Relaxed structures from a DFT study of a single Mo adatom at a close-packed step, with Ta in every second site of its edge, of Mo(110)

They can include metastable forms and reference structures, such as a clean host or a free molecule. Learned potentials proposed many of the starting structures, and made any amorphous part.

A clean slab (Mo78Ta2), relaxed in r2SCAN+rVV10 with the first 40 atoms held:
80
Lattice="10.8887 0 0 0 11.7612 0 0 0 24.7" pbc="T T F"
Mo 0.907 3.36 2
Mo 3.63 3.36 2
Mo 6.352 3.36 2
Mo 9.074 3.36 2
Mo 1.815 0.84 2.485
Mo 4.537 0.84 2.485
Mo 7.259 0.84 2.485
Mo 9.981 0.84 2.485
Mo 0 10.081 2.97
Mo 2.722 10.081 2.97
Mo 5.444 10.081 2.97
Mo 8.166 10.081 2.97
Mo 0.907 7.561 3.455
Mo 3.63 7.561 3.455
Mo 6.352 7.561 3.455
Mo 9.074 7.561 3.455
Mo 1.815 5.04 3.94
Mo 4.537 5.04 3.94
Mo 7.259 5.04 3.94
Mo 9.981 5.04 3.94
Mo 0 2.52 4.425
Mo 2.722 2.52 4.425
Mo 5.444 2.52 4.425
Mo 8.166 2.52 4.425
Mo 0.907 0 4.91
Mo 3.63 0 4.91
Mo 6.352 0 4.91
Mo 9.074 0 4.91
Mo 1.815 9.241 5.395
Mo 4.537 9.241 5.395
Mo 7.259 9.241 5.395
Mo 9.981 9.241 5.395
Mo 0 6.721 5.88
Mo 2.722 6.721 5.88
Mo 5.444 6.721 5.88
Mo 8.166 6.721 5.88
Mo 0.907 4.2 6.365
Mo 3.63 4.2 6.365
Mo 6.352 4.2 6.365
Mo 9.074 4.2 6.365
Mo 1.798 1.664 6.869
Mo 4.522 1.662 6.869
Mo 7.242 1.664 6.869
Mo 9.966 1.662 6.869
Mo 2.695 10.909 7.361
Mo 5.423 10.903 7.357
Mo 8.14 10.909 7.361
Mo 10.867 10.903 7.357
Mo 0.892 8.393 7.824
Mo 3.614 8.397 7.825
Mo 6.337 8.393 7.824
Mo 9.058 8.397 7.825
Mo 1.803 5.883 8.313
Mo 4.524 5.882 8.318
Mo 7.248 5.883 8.313
Mo 9.968 5.882 8.318
Mo 2.705 3.349 8.811
Mo 8.149 3.349 8.811
Mo 5.418 3.359 8.784
Mo 10.863 3.359 8.784
Mo 0.897 0.813 9.324
Mo 3.627 0.797 9.291
Mo 6.341 0.813 9.324
Mo 9.071 0.797 9.291
Mo 1.841 10.076 9.692
Mo 4.572 10.065 9.691
Mo 7.285 10.076 9.692
Mo 10.017 10.065 9.691
Mo 0.015 7.56 10.169
Mo 2.719 7.555 10.163
Mo 5.459 7.56 10.169
Mo 8.164 7.555 10.163
Mo 0.91 5.066 10.636
Mo 3.653 5.098 10.636
Mo 6.354 5.066 10.636
Mo 9.098 5.098 10.636
Mo 1.854 2.593 11.03
Mo 7.299 2.593 11.03
Ta 4.58 2.572 11.102
Ta 10.024 2.572 11.102

A clean slab (Mo78Ta2), relaxed in PBEsol with the first 40 atoms held:
80
Lattice="10.8412 0 0 0 11.7099 0 0 0 24.5923" pbc="T T F"
Mo 0.903 3.346 1.991
Mo 3.614 3.346 1.991
Mo 6.324 3.346 1.991
Mo 9.034 3.346 1.991
Mo 1.807 0.836 2.474
Mo 4.517 0.836 2.474
Mo 7.228 0.836 2.474
Mo 9.938 0.836 2.474
Mo 0 10.037 2.957
Mo 2.71 10.037 2.957
Mo 5.421 10.037 2.957
Mo 8.131 10.037 2.957
Mo 0.903 7.528 3.44
Mo 3.614 7.528 3.44
Mo 6.324 7.528 3.44
Mo 9.034 7.528 3.44
Mo 1.807 5.018 3.923
Mo 4.517 5.018 3.923
Mo 7.228 5.018 3.923
Mo 9.938 5.018 3.923
Mo 0 2.509 4.406
Mo 2.71 2.509 4.406
Mo 5.421 2.509 4.406
Mo 8.131 2.509 4.406
Mo 0.903 0 4.889
Mo 3.614 0 4.889
Mo 6.324 0 4.889
Mo 9.034 0 4.889
Mo 1.807 9.201 5.372
Mo 4.517 9.201 5.372
Mo 7.228 9.201 5.372
Mo 9.938 9.201 5.372
Mo 0 6.691 5.855
Mo 2.71 6.691 5.855
Mo 5.421 6.691 5.855
Mo 8.131 6.691 5.855
Mo 0.903 4.182 6.337
Mo 3.614 4.182 6.337
Mo 6.324 4.182 6.337
Mo 9.034 4.182 6.337
Mo 1.788 1.658 6.838
Mo 4.501 1.656 6.837
Mo 7.209 1.658 6.838
Mo 9.922 1.656 6.837
Mo 2.685 10.866 7.325
Mo 5.401 10.86 7.321
Mo 8.106 10.866 7.325
Mo 10.822 10.86 7.321
Mo 0.891 8.36 7.788
Mo 3.6 8.363 7.788
Mo 6.311 8.36 7.788
Mo 9.02 8.363 7.788
Mo 1.797 5.858 8.273
Mo 4.506 5.857 8.277
Mo 7.218 5.858 8.273
Mo 9.927 5.857 8.277
Mo 5.394 3.342 8.742
Mo 10.814 3.342 8.742
Mo 2.693 3.333 8.768
Mo 8.114 3.333 8.768
Mo 3.611 0.792 9.248
Mo 9.032 0.792 9.248
Mo 0.894 0.805 9.279
Mo 6.314 0.805 9.279
Mo 1.829 10.029 9.644
Mo 4.549 10.017 9.642
Mo 7.249 10.029 9.644
Mo 9.97 10.017 9.642
Mo 0.014 7.528 10.12
Mo 2.709 7.522 10.113
Mo 5.435 7.528 10.12
Mo 8.13 7.522 10.113
Mo 0.911 5.047 10.583
Mo 6.331 5.047 10.583
Mo 3.642 5.075 10.583
Mo 9.063 5.075 10.583
Mo 1.846 2.588 10.973
Mo 7.267 2.588 10.973
Ta 4.56 2.564 11.053
Ta 9.981 2.564 11.053

A clean slab (Mo78Ta2), relaxed in RPBE with the first 40 atoms held:
80
Lattice="10.9981 0 0 0 11.8794 0 0 0 24.9482" pbc="T T F"
Mo 0.916 3.394 2.02
Mo 3.666 3.394 2.02
Mo 6.415 3.394 2.02
Mo 9.165 3.394 2.02
Mo 1.833 0.849 2.51
Mo 4.583 0.849 2.51
Mo 7.332 0.849 2.51
Mo 10.082 0.849 2.51
Mo 0 10.182 3
Mo 2.75 10.182 3
Mo 5.499 10.182 3
Mo 8.249 10.182 3
Mo 0.916 7.637 3.49
Mo 3.666 7.637 3.49
Mo 6.415 7.637 3.49
Mo 9.165 7.637 3.49
Mo 1.833 5.091 3.98
Mo 4.583 5.091 3.98
Mo 7.332 5.091 3.98
Mo 10.082 5.091 3.98
Mo 0 2.546 4.47
Mo 2.75 2.546 4.47
Mo 5.499 2.546 4.47
Mo 8.249 2.546 4.47
Mo 0.916 0 4.959
Mo 3.666 0 4.959
Mo 6.415 0 4.959
Mo 9.165 0 4.959
Mo 1.833 9.334 5.449
Mo 4.583 9.334 5.449
Mo 7.332 9.334 5.449
Mo 10.082 9.334 5.449
Mo 0 6.788 5.939
Mo 2.75 6.788 5.939
Mo 5.499 6.788 5.939
Mo 8.249 6.788 5.939
Mo 0.916 4.243 6.429
Mo 3.666 4.243 6.429
Mo 6.415 4.243 6.429
Mo 9.165 4.243 6.429
Mo 1.812 1.682 6.939
Mo 4.564 1.679 6.938
Mo 7.312 1.682 6.939
Mo 10.064 1.679 6.938
Mo 2.719 11.02 7.433
Mo 5.475 11.015 7.428
Mo 8.218 11.02 7.433
Mo 10.974 11.015 7.428
Mo 0.901 8.479 7.903
Mo 3.649 8.482 7.904
Mo 6.4 8.479 7.903
Mo 9.149 8.482 7.904
Mo 1.823 5.942 8.397
Mo 4.57 5.941 8.402
Mo 7.322 5.942 8.397
Mo 10.069 5.941 8.402
Mo 2.733 3.382 8.903
Mo 5.473 3.392 8.873
Mo 8.232 3.382 8.903
Mo 10.972 3.392 8.873
Mo 0.908 0.822 9.415
Mo 3.666 0.806 9.381
Mo 6.407 0.822 9.415
Mo 9.165 0.806 9.381
Mo 1.855 10.179 9.778
Mo 4.615 10.166 9.777
Mo 7.354 10.179 9.778
Mo 10.114 10.166 9.777
Mo 0.015 7.637 10.264
Mo 2.747 7.63 10.257
Mo 5.514 7.637 10.264
Mo 8.246 7.63 10.257
Mo 0.922 5.117 10.736
Mo 3.697 5.148 10.737
Mo 6.421 5.117 10.736
Mo 9.196 5.148 10.737
Mo 1.877 2.62 11.137
Mo 7.376 2.62 11.137
Ta 4.631 2.598 11.215
Ta 10.13 2.598 11.215
